Relaxed structures from a DFT study of gaseous AlF; name: aluminium monofluoride

They can include metastable forms and fragments. An ion may have rearranged or come apart. Learned potentials proposed many of the starting structures.

The neutral form of AlF (1 Al and 1 F atoms, singlet), relaxed in ωB97X-D3(BJ):
2
pbc="F F F"
Al 0.106 0.736 -0.38
F -0.106 -0.736 0.38

The cation of AlF (1 Al and 1 F atoms, charge +1, doublet), relaxed in ωB97X-D3(BJ):
2
pbc="F F F"
Al 0.105 0.71 -0.36
F -0.105 -0.71 0.36
